Relaxed structures: MgZnSn

In MgZnSn, one Zn atom in 8 was replaced by Li or Cd. All runs used one cell of 24 atoms, in which the atoms and the lattice relaxed.

MgZnSn (Cmc21), relaxed in r2SCAN:
{"group": "Cmc2_1", "cell": {"a": 4.469, "b": 7.751, "c": 7.319}, "sites": [["Mg", "4a", 0, 0.0001, 0.5059], ["Sn", "4a", 0, 0.3333, 0.7348], ["Zn", "4a", 0, 0.3334, 0.3523]]}

MgZnSn (Cmc21), relaxed in PBEsol:
{"group": "Cmc2_1", "cell": {"a": 4.466, "b": 7.747, "c": 7.245}, "sites": [["Mg", "4a", 0, 0.0001, 0.4919], ["Sn", "4a", 0, 0.3335, 0.2648], ["Zn", "4a", 0, 0.3334, 0.6503]]}

MgZnSn (Cmc21), relaxed in HISS:
{"group": "Cmc2_1", "cell": {"a": 4.495, "b": 7.769, "c": 7.28}, "sites": [["Mg", "4a", 0, 0.0005, 0.0111], ["Sn", "4a", 0, 0.3332, 0.7348], ["Zn", "4a", 0, 0.3332, 0.3471]]}

MgZnSn (Cmc21), relaxed in HSE06:
{"group": "Cmc2_1", "cell": {"a": 4.513, "b": 7.805, "c": 7.309}, "sites": [["Mg", "4a", 0, 0.0006, 0.0114], ["Sn", "4a", 0, 0.3333, 0.7344], ["Zn", "4a", 0, 0.333, 0.3472]]}

Li substituting for Zn in MgZnSn (Cmc21), 1 in 8, relaxed in r2SCAN:
24
Lattice="-2.2367 -3.8732 -7.3061 2.236 3.8736 -7.3061 8.9312 0.0081 0.0004" pbc="T T T"
Mg 4.483 -0.006 -11.103
Mg 8.919 0.018 -11.037
Zn 2.258 1.279 -9.897
Zn 6.681 1.273 -9.889
Sn 2.222 -1.288 -9.029
Sn 4.463 2.593 -9.029
Sn 8.94 2.585 -9.037
Sn 6.709 -1.291 -8.95
Mg 6.693 -3.791 -7.298
Mg 4.52 -0.027 -7.333
Mg 8.866 -0.028 -7.298
Zn 2.227 -1.286 -6.257
Zn 4.463 2.588 -6.257
Zn 8.933 2.59 -6.259
Li 6.695 -1.283 -5.97
Sn 0.016 -2.591 -5.363
Sn 4.444 -2.582 -5.382
Sn 2.236 1.291 -5.393
Sn 6.694 1.316 -5.382
Mg 4.486 -0.008 -3.73
Mg 8.917 0.014 -3.731
Zn 2.229 1.295 -2.608
Zn 6.711 1.324 -2.583
Mg 4.46 0.007 -0.044

Li substituting for Zn in MgZnSn (Cmc21), 1 in 8, relaxed in PBEsol:
24
Lattice="-2.2293 -3.8624 -7.2405 2.2303 3.8618 -7.2405 8.936 -0.0097 -0.0006" pbc="T T T"
Mg 4.478 -0.011 -10.997
Mg 8.917 -0.003 -10.946
Zn 2.25 1.276 -9.8
Zn 6.682 1.261 -9.788
Sn 2.229 -1.29 -8.951
Sn 4.462 2.576 -8.951
Sn 8.943 2.561 -8.959
Sn 6.716 -1.303 -8.869
Mg 6.712 -3.815 -7.255
Mg 4.518 -0.034 -7.285
Mg 8.89 -0.043 -7.255
Zn 2.235 -1.292 -6.18
Zn 4.466 2.572 -6.18
Zn 8.938 2.564 -6.183
Li 6.704 -1.296 -5.908
Sn 0.019 -2.586 -5.325
Sn 4.45 -2.589 -5.343
Sn 2.235 1.284 -5.345
Sn 6.697 1.303 -5.343
Mg 4.479 -0.011 -3.708
Mg 8.92 0.004 -3.705
Zn 2.224 1.291 -2.563
Zn 6.708 1.307 -2.547
Mg 4.471 -0.006 -0.061

Li substituting for Zn in MgZnSn (Cmc21), 1 in 8, relaxed in HISS:
24
Lattice="-2.2415 -3.8901 -7.2743 2.2482 3.8862 -7.2743 8.9599 0.0112 -0.0041" pbc="T T T"
Mg 4.505 -0.009 -11.11
Mg 8.956 0.016 -11.02
Zn 2.272 1.28 -9.818
Zn 6.709 1.282 -9.816
Sn 2.234 -1.293 -8.987
Sn 4.481 2.6 -8.987
Sn 8.975 2.594 -8.998
Sn 6.732 -1.295 -8.937
Mg 6.716 -3.785 -7.299
Mg 4.552 -0.036 -7.327
Mg 8.881 -0.036 -7.299
Zn 2.235 -1.288 -6.194
Zn 4.478 2.597 -6.194
Zn 8.966 2.6 -6.201
Li 6.719 -1.287 -5.932
Sn 4.466 -2.59 -5.364
Sn 2.246 1.296 -5.369
Sn 6.721 1.316 -5.364
Sn 0.013 -2.6 -5.34
Mg 4.503 -0.008 -3.749
Mg 8.951 0.014 -3.746
Zn 2.242 1.298 -2.557
Zn 6.731 1.327 -2.542
Mg 4.473 0.01 -0.078

Li substituting for Zn in MgZnSn (Cmc21), 1 in 8, relaxed in HSE06:
24
Lattice="-2.2534 -3.9055 -7.3032 2.2556 3.9043 -7.3032 8.9942 0.0137 -0.0013" pbc="T T T"
Mg 4.518 -0.005 -11.156
Mg 8.986 0.02 -11.06
Zn 2.278 1.288 -9.862
Zn 6.731 1.29 -9.858
Sn 2.239 -1.295 -9.017
Sn 6.753 -1.296 -8.955
Sn 4.496 2.613 -9.017
Sn 9.009 2.609 -9.027
Mg 4.558 -0.028 -7.359
Mg 6.739 -3.807 -7.328
Mg 8.921 -0.028 -7.328
Zn 2.242 -1.296 -6.216
Zn 4.498 2.611 -6.216
Zn 8.998 2.615 -6.221
Li 6.742 -1.289 -5.967
Sn 0.005 -2.606 -5.36
Sn 4.486 -2.596 -5.383
Sn 2.254 1.302 -5.382
Sn 6.745 1.318 -5.383
Mg 4.519 -0.006 -3.762
Mg 8.983 0.018 -3.757
Zn 2.248 1.305 -2.567
Zn 6.756 1.336 -2.554
Mg 4.491 0.01 -0.086

Cd substituting for Zn in MgZnSn (Cmc21), 1 in 8, relaxed in r2SCAN:
24
Lattice="-2.2497 -3.8903 -7.3631 2.2443 3.8935 -7.3631 9.0071 -0.011 0.0033" pbc="T T T"
Mg 9.006 0.007 -11.133
Mg 4.494 0 -10.948
Zn 2.241 1.301 -9.913
Zn 6.752 1.293 -9.937
Sn 2.233 -1.319 -9.089
Sn 6.777 -1.318 -9.129
Sn 4.505 2.618 -9.089
Sn 8.99 2.594 -9.102
Mg 0.043 0.029 -7.459
Mg 4.464 0.018 -7.455
Mg 2.243 3.84 -7.459
Zn 2.247 -1.291 -6.291
Zn 4.489 2.592 -6.291
Zn 9.006 2.584 -6.286
Cd 6.766 -1.311 -6.196
Sn 4.405 -2.649 -5.366
Sn 2.25 1.296 -5.431
Sn 6.744 1.402 -5.366
Sn 0.104 -2.655 -5.347
Mg 4.51 -0.009 -3.758
Mg 8.994 -0.02 -3.77
Zn 2.251 1.295 -2.647
Zn 6.753 1.288 -2.574
Mg 4.503 -0.005 -0.027

Cd substituting for Zn in MgZnSn (Cmc21), 1 in 8, relaxed in PBEsol:
24
Lattice="-2.2486 -3.8947 -7.2925 2.2486 3.8947 -7.2925 8.9906 0.0023 0" pbc="T T T"
Mg 8.998 0.018 -11.043
Mg 4.493 0.003 -10.851
Zn 2.246 1.3 -9.799
Zn 6.746 1.297 -9.819
Sn 2.228 -1.317 -9.012
Sn 6.768 -1.311 -9.034
Sn 4.503 2.624 -9.012
Sn 8.983 2.603 -9.029
Mg 0.03 0.024 -7.395
Mg 4.462 0.02 -7.394
Zn 2.241 -1.284 -6.224
Zn 4.481 2.596 -6.224
Zn 9 2.593 -6.229
Cd 6.747 -1.299 -6.096
Sn 2.249 1.298 -5.384
Sn 0.109 -2.66 -5.301
Sn 4.385 -2.653 -5.316
Sn 6.739 1.424 -5.316
Mg 8.98 -0.012 -3.751
Mg 4.51 -0.008 -3.742
Zn 2.252 1.297 -2.611
Zn 6.747 1.299 -2.527
Mg -0.006 -0.037 -0.102
Mg 4.493 0.002 -0.063

Cd substituting for Zn in MgZnSn (Cmc21), 1 in 8, relaxed in HISS:
24
Lattice="-2.2593 -3.9085 -7.3285 2.2552 3.9108 -7.3285 9.0382 -0.0053 0.0025" pbc="T T T"
Mg 9.041 0.012 -11.124
Mg 4.512 0.002 -10.942
Zn 6.776 1.302 -9.851
Zn 2.25 1.308 -9.829
Sn 6.798 -1.318 -9.086
Sn 9.02 2.612 -9.059
Sn 2.244 -1.321 -9.042
Sn 4.523 2.627 -9.042
Mg 0.038 0.029 -7.471
Mg 4.482 0.019 -7.449
Zn 2.253 -1.292 -6.223
Zn 4.503 2.604 -6.223
Zn 9.042 2.599 -6.218
Cd 6.792 -1.315 -6.142
Sn 2.258 1.303 -5.399
Sn 0.101 -2.665 -5.321
Sn 4.424 -2.656 -5.34
Sn 6.769 1.406 -5.34
Mg 4.529 -0.009 -3.779
Mg 9.026 -0.018 -3.796
Zn 2.262 1.301 -2.592
Zn 6.777 1.299 -2.522
Mg -0.004 -0.048 -0.143
Mg 4.515 0 -0.057

Cd substituting for Zn in MgZnSn (Cmc21), 1 in 8, relaxed in HSE06:
24
Lattice="-2.2648 -3.927 -7.3575 2.2685 3.9249 -7.3575 9.0747 -0.0047 -0.0023" pbc="T T T"
Mg 0.011 0.011 -11.172
Mg 4.537 -0.002 -10.984
Zn 2.266 1.309 -9.871
Zn 6.811 1.302 -9.893
Sn 2.257 -1.33 -9.078
Sn 6.835 -1.329 -9.121
Sn 4.547 2.636 -9.078
Sn 9.064 2.619 -9.098
Mg 0.038 0.025 -7.498
Mg 4.505 0.016 -7.481
Zn 2.263 -1.298 -6.253
Zn 4.523 2.615 -6.253
Zn 9.077 2.611 -6.255
Cd 6.818 -1.319 -6.167
Sn 4.443 -2.668 -5.359
Sn 2.268 1.308 -5.424
Sn 6.798 1.412 -5.359
Sn 0.104 -2.677 -5.341
Mg -0.006 -0.014 -3.814
Mg 4.548 -0.009 -3.797
Zn 2.275 1.304 -2.611
Zn 6.809 1.303 -2.535
Mg -0.005 -0.045 -0.141
Mg 4.532 0.001 -0.063
